Relaxed structures: WInO4

Biaxial strain was applied to WInO4 in the (001) plane. Positive strain is tensile. Indices refer to the conventional cell of the ordered crystal (Cmmm). On the tetragonal axes of the simpler crystal in which In and W aren't told apart, (001) is of the type {001}. The atoms and the rest of the lattice relaxed, so that the only stress is the imposed one.

WInO4 (Cmmm), relaxed in LDA (VASP):
{"group": "Cmmm", "cell": {"a": 6.761, "b": 6.967, "c": 3.01}, "sites": [["In", "2a", 0, 0, 0], ["O", "4h", 0.2202, 0, 0.5], ["O", "4i", 0, 0.3071, 0], ["W", "2c", 0, 0.5, 0.5]]}

WInO4 (Cmmm), relaxed in TPSS (VASP):
{"group": "Cmmm", "cell": {"a": 6.853, "b": 7.087, "c": 3.064}, "sites": [["In", "2a", 0, 0, 0], ["O", "4h", 0.2209, 0, 0.5], ["O", "4i", 0, 0.3081, 0], ["W", "2c", 0, 0.5, 0.5]]}

WInO4 (Cmmm), relaxed in MS-PBEl (VASP):
{"group": "Cmmm", "cell": {"a": 6.841, "b": 7.091, "c": 3.053}, "sites": [["In", "2a", 0, 0, 0], ["O", "4h", 0.2216, 0, 0.5], ["O", "4i", 0, 0.3086, 0], ["W", "2c", 0, 0.5, 0.5]]}

WInO4 (Cmmm), relaxed in HSE06 (our DFT code):
{"group": "Cmmm", "cell": {"a": 6.765, "b": 7.014, "c": 3.019}, "sites": [["In", "2a", 0, 0, 0], ["O", "4h", 0.2216, 0, 0.5], ["O", "4i", 0, 0.3074, 0], ["W", "2c", 0, 0.5, 0.5]]}

WInO4 (Cmmm), relaxed in vdW-DF-cx (SIESTA):
{"group": "Cmmm", "cell": {"a": 6.841, "b": 7.041, "c": 3.066}, "sites": [["In", "2a", 0, 0, 0], ["O", "4h", 0.2216, 0, 0.5], ["O", "4i", 0, 0.3099, 0], ["W", "2c", 0, 0.5, 0.5]]}

WInO4 (Cmmm), +1% biaxial strain in the (001) plane, relaxed in r2SCAN (our DFT code):
{"group": "Cmmm", "cell": {"a": 6.837, "b": 7.067, "c": 3.021}, "sites": [["In", "2a", 0, 0, 0], ["O", "4h", 0.2221, 0, 0.5], ["O", "4i", 0, 0.3079, 0], ["W", "2c", 0, 0.5, 0.5]]}

WInO4 (Cmmm), +1% biaxial strain in the (001) plane, relaxed in PBEsol (our DFT code):
{"group": "Cmmm", "cell": {"a": 6.865, "b": 7.095, "c": 2.997}, "sites": [["In", "2a", 0, 0, 0], ["O", "4h", 0.2232, 0, 0.5], ["O", "4i", 0, 0.3081, 0], ["W", "2c", 0, 0.5, 0.5]]}

WInO4 (Cmmm), +1% biaxial strain in the (001) plane, relaxed in LDA (VASP):
{"group": "Cmmm", "cell": {"a": 6.829, "b": 7.037, "c": 2.981}, "sites": [["In", "2a", 0, 0, 0], ["O", "4h", 0.2219, 0, 0.5], ["O", "4i", 0, 0.3067, 0], ["W", "2c", 0, 0.5, 0.5]]}

WInO4 (Cmmm), +1% biaxial strain in the (001) plane, relaxed in TPSS (VASP):
{"group": "Cmmm", "cell": {"a": 6.922, "b": 7.158, "c": 3.035}, "sites": [["In", "2a", 0, 0, 0], ["O", "4h", 0.2226, 0, 0.5], ["O", "4i", 0, 0.3078, 0], ["W", "2c", 0, 0.5, 0.5]]}

WInO4 (Cmmm), +1% biaxial strain in the (001) plane, relaxed in MS-PBEl (VASP):
{"group": "Cmmm", "cell": {"a": 6.91, "b": 7.163, "c": 3.024}, "sites": [["In", "2a", 0, 0, 0], ["O", "4h", 0.2233, 0, 0.5], ["O", "4i", 0, 0.3083, 0], ["W", "2c", 0, 0.5, 0.5]]}

WInO4 (Cmmm), +1% biaxial strain in the (001) plane, relaxed in HSE06 (our DFT code):
{"group": "Cmmm", "cell": {"a": 6.833, "b": 7.084, "c": 2.992}, "sites": [["In", "2a", 0, 0, 0], ["O", "4h", 0.2231, 0, 0.5], ["O", "4i", 0, 0.3071, 0], ["W", "2c", 0, 0.5, 0.5]]}

WInO4 (Cmmm), +1% biaxial strain in the (001) plane, relaxed in vdW-DF-cx (SIESTA):
{"group": "Cmmm", "cell": {"a": 6.91, "b": 7.112, "c": 3.037}, "sites": [["In", "2a", 0, 0, 0], ["O", "4h", 0.2234, 0, 0.5], ["O", "4i", 0, 0.3096, 0], ["W", "2c", 0, 0.5, 0.5]]}

WInO4 (Cmmm), +2% biaxial strain in the (001) plane, relaxed in r2SCAN (our DFT code):
{"group": "Cmmm", "cell": {"a": 6.904, "b": 7.137, "c": 2.994}, "sites": [["In", "2a", 0, 0, 0], ["O", "4h", 0.2237, 0, 0.5], ["O", "4i", 0, 0.3077, 0], ["W", "2c", 0, 0.5, 0.5]]}

WInO4 (Cmmm), +2% biaxial strain in the (001) plane, relaxed in PBEsol (our DFT code):
{"group": "Cmmm", "cell": {"a": 6.933, "b": 7.165, "c": 2.972}, "sites": [["In", "2a", 0, 0, 0], ["O", "4h", 0.2248, 0, 0.5], ["O", "4i", 0, 0.3081, 0], ["W", "2c", 0, 0.5, 0.5]]}

WInO4 (Cmmm), +2% biaxial strain in the (001) plane, relaxed in LDA (VASP):
{"group": "Cmmm", "cell": {"a": 6.896, "b": 7.107, "c": 2.955}, "sites": [["In", "2a", 0, 0, 0], ["O", "4h", 0.2235, 0, 0.5], ["O", "4i", 0, 0.3066, 0], ["W", "2c", 0, 0.5, 0.5]]}

WInO4 (Cmmm), +2% biaxial strain in the (001) plane, relaxed in TPSS (VASP):
{"group": "Cmmm", "cell": {"a": 6.99, "b": 7.229, "c": 3.009}, "sites": [["In", "2a", 0, 0, 0], ["O", "4h", 0.2242, 0, 0.5], ["O", "4i", 0, 0.3077, 0], ["W", "2c", 0, 0.5, 0.5]]}

WInO4 (Cmmm), +2% biaxial strain in the (001) plane, relaxed in MS-PBEl (VASP):
{"group": "Cmmm", "cell": {"a": 6.978, "b": 7.234, "c": 2.999}, "sites": [["In", "2a", 0, 0, 0], ["O", "4h", 0.2248, 0, 0.5], ["O", "4i", 0, 0.3084, 0], ["W", "2c", 0, 0.5, 0.5]]}

WInO4 (Cmmm), +2% biaxial strain in the (001) plane, relaxed in HSE06 (our DFT code):
{"group": "Cmmm", "cell": {"a": 6.901, "b": 7.155, "c": 2.967}, "sites": [["In", "2a", 0, 0, 0], ["O", "4h", 0.2246, 0, 0.5], ["O", "4i", 0, 0.3072, 0], ["W", "2c", 0, 0.5, 0.5]]}

WInO4 (Cmmm), +2% biaxial strain in the (001) plane, relaxed in vdW-DF-cx (SIESTA):
{"group": "Cmmm", "cell": {"a": 6.978, "b": 7.183, "c": 3.012}, "sites": [["In", "2a", 0, 0, 0], ["O", "4h", 0.2251, 0, 0.5], ["O", "4i", 0, 0.3096, 0], ["W", "2c", 0, 0.5, 0.5]]}

WInO4 (Cmmm), +3% biaxial strain in the (001) plane, relaxed in r2SCAN (our DFT code):
{"group": "Cmmm", "cell": {"a": 6.972, "b": 7.207, "c": 2.97}, "sites": [["In", "2a", 0, 0, 0], ["O", "4h", 0.2252, 0, 0.5], ["O", "4i", 0, 0.3078, 0], ["W", "2c", 0, 0.5, 0.5]]}

WInO4 (Cmmm), +3% biaxial strain in the (001) plane, relaxed in PBEsol (our DFT code):
{"group": "Cmmm", "cell": {"a": 7.001, "b": 7.235, "c": 2.951}, "sites": [["In", "2a", 0, 0, 0], ["O", "4h", 0.2263, 0, 0.5], ["O", "4i", 0, 0.3085, 0], ["W", "2c", 0, 0.5, 0.5]]}

WInO4 (Cmmm), +3% biaxial strain in the (001) plane, relaxed in LDA (VASP):
{"group": "Cmmm", "cell": {"a": 6.964, "b": 7.176, "c": 2.932}, "sites": [["In", "2a", 0, 0, 0], ["O", "4h", 0.2251, 0, 0.5], ["O", "4i", 0, 0.3067, 0], ["W", "2c", 0, 0.5, 0.5]]}

WInO4 (Cmmm), +3% biaxial strain in the (001) plane, relaxed in TPSS (VASP):
{"group": "Cmmm", "cell": {"a": 7.059, "b": 7.3, "c": 2.986}, "sites": [["In", "2a", 0, 0, 0], ["O", "4h", 0.2257, 0, 0.5], ["O", "4i", 0, 0.308, 0], ["W", "2c", 0, 0.5, 0.5]]}

WInO4 (Cmmm), +3% biaxial strain in the (001) plane, relaxed in MS-PBEl (VASP):
{"group": "Cmmm", "cell": {"a": 7.047, "b": 7.305, "c": 2.977}, "sites": [["In", "2a", 0, 0, 0], ["O", "4h", 0.2263, 0, 0.5], ["O", "4i", 0, 0.3087, 0], ["W", "2c", 0, 0.5, 0.5]]}

WInO4 (Cmmm), +3% biaxial strain in the (001) plane, relaxed in HSE06 (our DFT code):
{"group": "Cmmm", "cell": {"a": 6.968, "b": 7.225, "c": 2.945}, "sites": [["In", "2a", 0, 0, 0], ["O", "4h", 0.2259, 0, 0.5], ["O", "4i", 0, 0.3075, 0], ["W", "2c", 0, 0.5, 0.5]]}

WInO4 (Cmmm), +3% biaxial strain in the (001) plane, relaxed in vdW-DF-cx (SIESTA):
{"group": "Cmmm", "cell": {"a": 7.047, "b": 7.253, "c": 2.991}, "sites": [["In", "2a", 0, 0, 0], ["O", "4h", 0.2268, 0, 0.5], ["O", "4i", 0, 0.3099, 0], ["W", "2c", 0, 0.5, 0.5]]}

WInO4 (Cmmm), +3% biaxial strain in the (001) plane, other dimensions held, relaxed in r2SCAN (our DFT code):
{"group": "Cmmm", "cell": {"a": 6.972, "b": 7.207, "c": 3.05}, "sites": [["In", "2a", 0, 0, 0], ["O", "4h", 0.2241, 0, 0.5], ["O", "4i", 0, 0.3111, 0], ["W", "2c", 0, 0.5, 0.5]]}

WInO4 (Cmmm), +3% biaxial strain in the (001) plane, other dimensions held, relaxed in PBEsol (our DFT code):
{"group": "Cmmm", "cell": {"a": 7.001, "b": 7.235, "c": 3.024}, "sites": [["In", "2a", 0, 0, 0], ["O", "4h", 0.2254, 0, 0.5], ["O", "4i", 0, 0.3116, 0], ["W", "2c", 0, 0.5, 0.5]]}

WInO4 (Cmmm), +3% biaxial strain in the (001) plane, other dimensions held, relaxed in LDA (VASP):
{"group": "Cmmm", "cell": {"a": 6.964, "b": 7.176, "c": 3.01}, "sites": [["In", "2a", 0, 0, 0], ["O", "4h", 0.224, 0, 0.5], ["O", "4i", 0, 0.3101, 0], ["W", "2c", 0, 0.5, 0.5]]}

WInO4 (Cmmm), +3% biaxial strain in the (001) plane, other dimensions held, relaxed in TPSS (VASP):
{"group": "Cmmm", "cell": {"a": 7.059, "b": 7.3, "c": 3.064}, "sites": [["In", "2a", 0, 0, 0], ["O", "4h", 0.2247, 0, 0.5], ["O", "4i", 0, 0.3113, 0], ["W", "2c", 0, 0.5, 0.5]]}

WInO4 (Cmmm), +3% biaxial strain in the (001) plane, other dimensions held, relaxed in MS-PBEl (VASP):
{"group": "Cmmm", "cell": {"a": 7.047, "b": 7.305, "c": 3.052}, "sites": [["In", "2a", 0, 0, 0], ["O", "4h", 0.2254, 0, 0.5], ["O", "4i", 0, 0.3119, 0], ["W", "2c", 0, 0.5, 0.5]]}

WInO4 (Cmmm), +3% biaxial strain in the (001) plane, other dimensions held, relaxed in HSE06 (our DFT code):
{"group": "Cmmm", "cell": {"a": 6.968, "b": 7.225, "c": 3.019}, "sites": [["In", "2a", 0, 0, 0], ["O", "4h", 0.2249, 0, 0.5], ["O", "4i", 0, 0.3103, 0], ["W", "2c", 0, 0.5, 0.5]]}

WInO4 (Cmmm), +3% biaxial strain in the (001) plane, other dimensions held, relaxed in vdW-DF-cx (SIESTA):
{"group": "Cmmm", "cell": {"a": 7.047, "b": 7.253, "c": 3.066}, "sites": [["In", "2a", 0, 0, 0], ["O", "4h", 0.2259, 0, 0.5], ["O", "4i", 0, 0.3132, 0], ["W", "2c", 0, 0.5, 0.5]]}
